Relaxed structures from a DFT study of H2 adsorbed on Al-terminated RuAl(100) precovered with 1.9 tmm per nm²

They can include metastable forms and reference structures, such as a clean host or a free molecule. Learned potentials proposed many of the starting structures, and made any amorphous part.

A slab (Al48C8H14Ru36), relaxed in rev-vdW-DF2 with the first 48 atoms held:
106
Lattice="10.7907 0 0 -4.1503 9.9606 0 0 0 25" pbc="T T F"
Al 0 0 6
Al 4.15 0.83 6
Al 8.3 1.66 6
Al 1.66 2.49 6
Al 5.81 3.32 6
Al -0.83 4.15 6
Al 3.32 4.98 6
Al 7.471 5.81 6
Al 0.83 6.64 6
Al 4.98 7.471 6
Al -1.66 8.3 6
Al 2.49 9.131 6
Ru 2.075 0.415 7.496
Ru 6.225 1.245 7.496
Ru -0.415 2.075 7.496
Ru 3.735 2.905 7.496
Ru 7.886 3.735 7.496
Ru 1.245 4.565 7.496
Ru 5.395 5.395 7.496
Ru -1.245 6.225 7.496
Ru 2.905 7.056 7.496
Ru 7.055 7.886 7.496
Ru 0.415 8.716 7.496
Ru 4.565 9.546 7.496
Al 0 0 8.993
Al 4.15 0.83 8.993
Al 8.3 1.66 8.993
Al 1.66 2.49 8.993
Al 5.81 3.32 8.993
Al -0.83 4.15 8.993
Al 3.32 4.98 8.993
Al 7.471 5.81 8.993
Al 0.83 6.64 8.993
Al 4.98 7.471 8.993
Al -1.66 8.3 8.993
Al 2.49 9.131 8.993
Ru 2.075 0.415 10.489
Ru 6.225 1.245 10.489
Ru -0.415 2.075 10.489
Ru 3.735 2.905 10.489
Ru 7.886 3.735 10.489
Ru 1.245 4.565 10.489
Ru 5.395 5.395 10.489
Ru -1.245 6.225 10.489
Ru 2.905 7.056 10.489
Ru 7.055 7.886 10.489
Ru 0.415 8.716 10.489
Ru 4.565 9.546 10.489
Al 0.024 0.013 11.993
Al 4.123 0.789 12.006
Al 8.309 1.665 11.958
Al 1.671 2.463 11.986
Al 5.8 3.304 11.958
Al -0.852 4.147 11.975
Al 3.322 4.99 11.958
Al 7.489 5.838 11.969
Al 0.833 6.668 11.993
Al 4.986 7.449 11.975
Al -1.643 8.327 12.015
Al 2.46 9.13 11.986
Ru 1.214 4.558 13.438
Ru 4.57 9.514 13.438
Ru 6.214 1.223 13.514
Ru -0.376 2.089 13.538
Ru 3.719 2.886 13.514
Ru 7.873 3.744 13.484
Ru 5.408 5.387 13.484
Ru -1.198 6.224 13.548
Ru 2.902 7.097 13.538
Ru 7.036 7.928 13.547
Ru 2.014 0.45 13.652
Ru 0.471 8.673 13.652
Al 8.315 1.653 14.684
Al 3.308 4.991 14.684
Al 7.484 5.83 14.74
Al 4.142 0.817 14.819
Al 5.806 3.314 14.769
Al -1.663 8.296 14.81
Al -0.887 4.126 14.927
Al 4.98 7.409 14.927
Al 10.65 0.02 15.037
Al 1.647 2.616 15.036
Al 0.903 6.518 15.038
Al 2.612 9.167 15.036
C 1.539 3.317 17.07
C -0.781 4.165 17.056
C 1.055 5.818 17.075
C 4.976 7.521 17.056
C 3.3 9.337 17.07
C 5.795 9.851 17.075
C 0.617 4.436 17.159
C 4.688 8.916 17.159
H 7.271 0.417 17.373
H 9.692 0.914 17.385
H -1.111 3.173 17.383
H 2.569 3.552 17.373
H -1.458 4.969 17.368
H 2.097 5.978 17.385
H 4.186 6.835 17.383
H 5.977 7.205 17.368
H 1.173 2.422 17.597
H 0.383 6.51 17.605
H 2.615 8.655 17.597
H 6.692 9.498 17.605
H -2.097 7.643 17.816
H -1.981 7.822 18.539

A slab (Al48C8H14Ru36), relaxed in rev-vdW-DF2 with the first 48 atoms held:
106
Lattice="10.7907 0 0 -4.1503 9.9606 0 0 0 25" pbc="T T F"
Al 0 0 6
Al 4.15 0.83 6
Al 8.3 1.66 6
Al 1.66 2.49 6
Al 5.81 3.32 6
Al -0.83 4.15 6
Al 3.32 4.98 6
Al 7.471 5.81 6
Al 0.83 6.64 6
Al 4.98 7.471 6
Al -1.66 8.3 6
Al 2.49 9.131 6
Ru 2.075 0.415 7.496
Ru 6.225 1.245 7.496
Ru -0.415 2.075 7.496
Ru 3.735 2.905 7.496
Ru 7.886 3.735 7.496
Ru 1.245 4.565 7.496
Ru 5.395 5.395 7.496
Ru -1.245 6.225 7.496
Ru 2.905 7.056 7.496
Ru 7.055 7.886 7.496
Ru 0.415 8.716 7.496
Ru 4.565 9.546 7.496
Al 0 0 8.993
Al 4.15 0.83 8.993
Al 8.3 1.66 8.993
Al 1.66 2.49 8.993
Al 5.81 3.32 8.993
Al -0.83 4.15 8.993
Al 3.32 4.98 8.993
Al 7.471 5.81 8.993
Al 0.83 6.64 8.993
Al 4.98 7.471 8.993
Al -1.66 8.3 8.993
Al 2.49 9.131 8.993
Ru 2.075 0.415 10.489
Ru 6.225 1.245 10.489
Ru -0.415 2.075 10.489
Ru 3.735 2.905 10.489
Ru 7.886 3.735 10.489
Ru 1.245 4.565 10.489
Ru 5.395 5.395 10.489
Ru -1.245 6.225 10.489
Ru 2.905 7.056 10.489
Ru 7.055 7.886 10.489
Ru 0.415 8.716 10.489
Ru 4.565 9.546 10.489
Al 0.008 0.005 11.958
Al 4.161 0.803 11.986
Al 8.29 1.644 11.958
Al 1.638 2.486 11.975
Al 5.812 3.329 11.958
Al -0.812 4.178 11.969
Al 3.323 5.008 11.993
Al 7.475 5.788 11.975
Al 0.848 6.667 12.016
Al 4.951 7.47 11.986
Al -1.635 8.314 11.993
Al 2.463 9.089 12.005
Ru 3.704 2.899 13.438
Ru 7.061 7.854 13.438
Ru 2.114 0.428 13.538
Ru 6.209 1.226 13.515
Ru -0.428 2.084 13.483
Ru 7.899 3.727 13.483
Ru 1.292 4.564 13.547
Ru 5.392 5.436 13.538
Ru -1.265 6.268 13.547
Ru 4.554 9.523 13.515
Ru 2.96 7.013 13.653
Ru 0.354 8.75 13.653
Al 5.799 3.33 14.684
Al -0.816 4.171 14.74
Al -4.137 9.954 14.684
Al 8.296 1.654 14.769
Al 0.826 6.635 14.814
Al 2.482 9.118 14.815
Al 1.604 2.466 14.926
Al 7.47 5.749 14.926
Al 4.137 0.957 15.034
Al 3.393 4.859 15.038
Al 5.103 7.507 15.034
Al -1.8 8.321 15.038
C 4.028 1.661 17.07
C 1.706 2.505 17.055
C 3.538 4.162 17.077
C 7.466 5.858 17.055
C 5.794 7.678 17.07
C -2.499 8.186 17.077
C 3.104 2.778 17.16
C 7.181 7.253 17.16
H 1.377 1.511 17.381
H 5.058 1.9 17.373
H 1.027 3.307 17.366
H 4.578 4.324 17.392
H 6.675 5.173 17.381
H 8.468 5.54 17.366
H 5.62 8.72 17.372
H -2.749 9.209 17.392
H 3.664 0.767 17.599
H 2.862 4.851 17.604
H 5.109 6.998 17.6
H -1.603 7.827 17.604
H 2.905 9.065 18.189
H 2.28 9.485 18.195

A slab (Al48C8H14Ru36), relaxed in rev-vdW-DF2 with the first 48 atoms held:
106
Lattice="10.7907 0 0 -4.1503 9.9606 0 0 0 25" pbc="T T F"
Al 0 0 6
Al 4.15 0.83 6
Al 8.3 1.66 6
Al 1.66 2.49 6
Al 5.81 3.32 6
Al -0.83 4.15 6
Al 3.32 4.98 6
Al 7.471 5.81 6
Al 0.83 6.64 6
Al 4.98 7.471 6
Al -1.66 8.3 6
Al 2.49 9.131 6
Ru 2.075 0.415 7.496
Ru 6.225 1.245 7.496
Ru -0.415 2.075 7.496
Ru 3.735 2.905 7.496
Ru 7.886 3.735 7.496
Ru 1.245 4.565 7.496
Ru 5.395 5.395 7.496
Ru -1.245 6.225 7.496
Ru 2.905 7.056 7.496
Ru 7.055 7.886 7.496
Ru 0.415 8.716 7.496
Ru 4.565 9.546 7.496
Al 0 0 8.993
Al 4.15 0.83 8.993
Al 8.3 1.66 8.993
Al 1.66 2.49 8.993
Al 5.81 3.32 8.993
Al -0.83 4.15 8.993
Al 3.32 4.98 8.993
Al 7.471 5.81 8.993
Al 0.83 6.64 8.993
Al 4.98 7.471 8.993
Al -1.66 8.3 8.993
Al 2.49 9.131 8.993
Ru 2.075 0.415 10.489
Ru 6.225 1.245 10.489
Ru -0.415 2.075 10.489
Ru 3.735 2.905 10.489
Ru 7.886 3.735 10.489
Ru 1.245 4.565 10.489
Ru 5.395 5.395 10.489
Ru -1.245 6.225 10.489
Ru 2.905 7.056 10.489
Ru 7.055 7.886 10.489
Ru 0.415 8.716 10.489
Ru 4.565 9.546 10.489
Al 0.025 0.014 11.993
Al 4.123 0.789 12.007
Al 8.309 1.665 11.958
Al 1.671 2.462 11.986
Al 5.8 3.304 11.958
Al -0.852 4.147 11.975
Al 3.322 4.99 11.958
Al 7.489 5.838 11.969
Al 0.833 6.668 11.993
Al 4.986 7.449 11.975
Al -1.642 8.327 12.015
Al 2.46 9.13 11.986
Ru 1.214 4.558 13.438
Ru 4.57 9.514 13.438
Ru 6.214 1.222 13.514
Ru -0.376 2.089 13.538
Ru 3.719 2.886 13.514
Ru 7.872 3.744 13.483
Ru 5.408 5.386 13.483
Ru -1.198 6.224 13.546
Ru 2.903 7.097 13.538
Ru 7.036 7.928 13.546
Ru 2.015 0.45 13.653
Ru 0.47 8.673 13.653
Al 8.315 1.653 14.684
Al 3.308 4.991 14.684
Al 7.484 5.831 14.74
Al 4.142 0.818 14.819
Al 5.806 3.313 14.769
Al -1.665 8.294 14.81
Al -0.887 4.127 14.927
Al 4.981 7.408 14.927
Al 10.65 0.02 15.037
Al 1.646 2.616 15.036
Al 0.903 6.519 15.037
Al 2.612 9.166 15.036
C 1.535 3.319 17.071
C -0.785 4.17 17.055
C 1.052 5.821 17.074
C 4.981 7.52 17.055
C 3.303 9.334 17.071
C 5.798 9.851 17.074
C 0.614 4.439 17.159
C 4.691 8.915 17.159
H 7.273 0.414 17.375
H 9.695 0.913 17.385
H -1.116 3.179 17.385
H 2.565 3.553 17.375
H -1.46 4.976 17.364
H 2.094 5.981 17.385
H 4.194 6.832 17.385
H 5.985 7.206 17.364
H 1.167 2.425 17.598
H 0.381 6.513 17.603
H 2.619 8.65 17.598
H 6.695 9.497 17.604
H -1.391 8.738 17.925
H -1.688 8.241 18.409

A slab (Al48C8H14Ru36), relaxed in rev-vdW-DF2 with the first 48 atoms held:
106
Lattice="10.7907 0 0 -4.1503 9.9606 0 0 0 25" pbc="T T F"
Al 0 0 6
Al 4.15 0.83 6
Al 8.3 1.66 6
Al 1.66 2.49 6
Al 5.81 3.32 6
Al -0.83 4.15 6
Al 3.32 4.98 6
Al 7.471 5.81 6
Al 0.83 6.64 6
Al 4.98 7.471 6
Al -1.66 8.3 6
Al 2.49 9.131 6
Ru 2.075 0.415 7.496
Ru 6.225 1.245 7.496
Ru -0.415 2.075 7.496
Ru 3.735 2.905 7.496
Ru 7.886 3.735 7.496
Ru 1.245 4.565 7.496
Ru 5.395 5.395 7.496
Ru -1.245 6.225 7.496
Ru 2.905 7.056 7.496
Ru 7.055 7.886 7.496
Ru 0.415 8.716 7.496
Ru 4.565 9.546 7.496
Al 0 0 8.993
Al 4.15 0.83 8.993
Al 8.3 1.66 8.993
Al 1.66 2.49 8.993
Al 5.81 3.32 8.993
Al -0.83 4.15 8.993
Al 3.32 4.98 8.993
Al 7.471 5.81 8.993
Al 0.83 6.64 8.993
Al 4.98 7.471 8.993
Al -1.66 8.3 8.993
Al 2.49 9.131 8.993
Ru 2.075 0.415 10.489
Ru 6.225 1.245 10.489
Ru -0.415 2.075 10.489
Ru 3.735 2.905 10.489
Ru 7.886 3.735 10.489
Ru 1.245 4.565 10.489
Ru 5.395 5.395 10.489
Ru -1.245 6.225 10.489
Ru 2.905 7.056 10.489
Ru 7.055 7.886 10.489
Ru 0.415 8.716 10.489
Ru 4.565 9.546 10.489
Al 0.024 0.013 11.993
Al 4.123 0.789 12.006
Al 8.309 1.665 11.958
Al 1.671 2.463 11.986
Al 5.8 3.304 11.958
Al -0.852 4.146 11.975
Al 3.321 4.99 11.958
Al 7.489 5.838 11.969
Al 0.833 6.668 11.993
Al 4.985 7.449 11.975
Al -1.643 8.327 12.016
Al 2.46 9.13 11.986
Ru 1.214 4.558 13.438
Ru 4.57 9.514 13.438
Ru 6.214 1.222 13.514
Ru -0.376 2.088 13.538
Ru 3.719 2.886 13.515
Ru 7.872 3.744 13.483
Ru 5.408 5.386 13.484
Ru -1.198 6.224 13.547
Ru 2.902 7.097 13.539
Ru 7.036 7.928 13.547
Ru 2.014 0.45 13.653
Ru 0.47 8.673 13.652
Al 8.315 1.653 14.684
Al 3.308 4.991 14.684
Al 7.484 5.83 14.74
Al 4.142 0.817 14.819
Al 5.806 3.313 14.769
Al -1.664 8.295 14.811
Al -0.887 4.126 14.927
Al 4.98 7.408 14.927
Al 10.65 0.02 15.038
Al 1.646 2.617 15.036
Al 0.902 6.518 15.038
Al 2.612 9.167 15.036
C 1.538 3.32 17.07
C -0.784 4.161 17.055
C 1.046 5.82 17.076
C 4.973 7.518 17.055
C 3.301 9.337 17.07
C 5.797 9.848 17.075
C 0.613 4.436 17.159
C 4.688 8.914 17.159
H 7.273 0.418 17.373
H 9.696 0.91 17.388
H -1.11 3.166 17.379
H 2.568 3.559 17.372
H -1.464 4.961 17.369
H 2.086 5.984 17.39
H 4.182 6.834 17.38
H 5.974 7.2 17.368
H 1.176 2.425 17.599
H 0.37 6.51 17.603
H 2.615 8.656 17.598
H 6.693 9.491 17.605
H -2.179 7.528 17.845
H -2.142 7.597 18.595

A slab (Al48C8H14Ru36), relaxed in rev-vdW-DF2 with the first 48 atoms held:
106
Lattice="10.7907 0 0 -4.1503 9.9606 0 0 0 25" pbc="T T F"
Al 0 0 6
Al 4.15 0.83 6
Al 8.3 1.66 6
Al 1.66 2.49 6
Al 5.81 3.32 6
Al -0.83 4.15 6
Al 3.32 4.98 6
Al 7.471 5.81 6
Al 0.83 6.64 6
Al 4.98 7.471 6
Al -1.66 8.3 6
Al 2.49 9.131 6
Ru 2.075 0.415 7.496
Ru 6.225 1.245 7.496
Ru -0.415 2.075 7.496
Ru 3.735 2.905 7.496
Ru 7.886 3.735 7.496
Ru 1.245 4.565 7.496
Ru 5.395 5.395 7.496
Ru -1.245 6.225 7.496
Ru 2.905 7.056 7.496
Ru 7.055 7.886 7.496
Ru 0.415 8.716 7.496
Ru 4.565 9.546 7.496
Al 0 0 8.993
Al 4.15 0.83 8.993
Al 8.3 1.66 8.993
Al 1.66 2.49 8.993
Al 5.81 3.32 8.993
Al -0.83 4.15 8.993
Al 3.32 4.98 8.993
Al 7.471 5.81 8.993
Al 0.83 6.64 8.993
Al 4.98 7.471 8.993
Al -1.66 8.3 8.993
Al 2.49 9.131 8.993
Ru 2.075 0.415 10.489
Ru 6.225 1.245 10.489
Ru -0.415 2.075 10.489
Ru 3.735 2.905 10.489
Ru 7.886 3.735 10.489
Ru 1.245 4.565 10.489
Ru 5.395 5.395 10.489
Ru -1.245 6.225 10.489
Ru 2.905 7.056 10.489
Ru 7.055 7.886 10.489
Ru 0.415 8.716 10.489
Ru 4.565 9.546 10.489
Al 4.152 0.84 11.958
Al 8.319 1.688 11.969
Al 1.663 2.518 11.993
Al 5.815 3.298 11.975
Al -0.812 4.177 12.016
Al 3.291 4.98 11.986
Al 7.495 5.824 11.993
Al 0.802 6.599 12.006
Al 4.989 7.475 11.958
Al -1.649 8.273 11.986
Al 2.479 9.115 11.958
Al 6.618 9.957 11.975
Ru 2.044 0.408 13.438
Ru 5.401 5.364 13.438
Ru 6.238 1.236 13.484
Ru -0.368 2.073 13.546
Ru 3.732 2.946 13.538
Ru 7.866 3.778 13.547
Ru 2.894 7.033 13.514
Ru 7.095 7.899 13.538
Ru 0.398 8.697 13.514
Ru 4.552 9.554 13.484
Ru 1.3 4.523 13.652
Ru -1.306 6.26 13.654
Al 4.138 0.84 14.684
Al 8.314 1.681 14.74
Al 4.995 7.463 14.684
Al -0.834 4.143 14.811
Al 0.823 6.629 14.816
Al 2.486 9.124 14.769
Al 5.81 3.258 14.927
Al 6.583 9.936 14.926
Al 1.732 2.369 15.038
Al 3.442 5.016 15.035
Al 7.33 5.83 15.039
Al -1.674 8.428 15.037
C 0.045 0.015 17.055
C 1.876 1.673 17.076
C 5.806 3.368 17.055
C 4.132 5.185 17.07
C 6.629 5.697 17.076
C -1.784 9.133 17.071
C 1.442 0.289 17.159
C 5.52 4.763 17.159
H 10.156 0.818 17.366
H 2.916 1.836 17.391
H 5.017 2.682 17.382
H 6.809 3.052 17.366
H 3.954 6.227 17.373
H 6.377 6.72 17.39
H 6.357 8.983 17.382
H -0.754 9.37 17.374
H 1.199 2.363 17.602
H 3.447 4.504 17.597
H 7.524 5.34 17.606
H -2.147 8.239 17.6
H -0.528 5.675 17.91
H -0.495 5.537 18.649
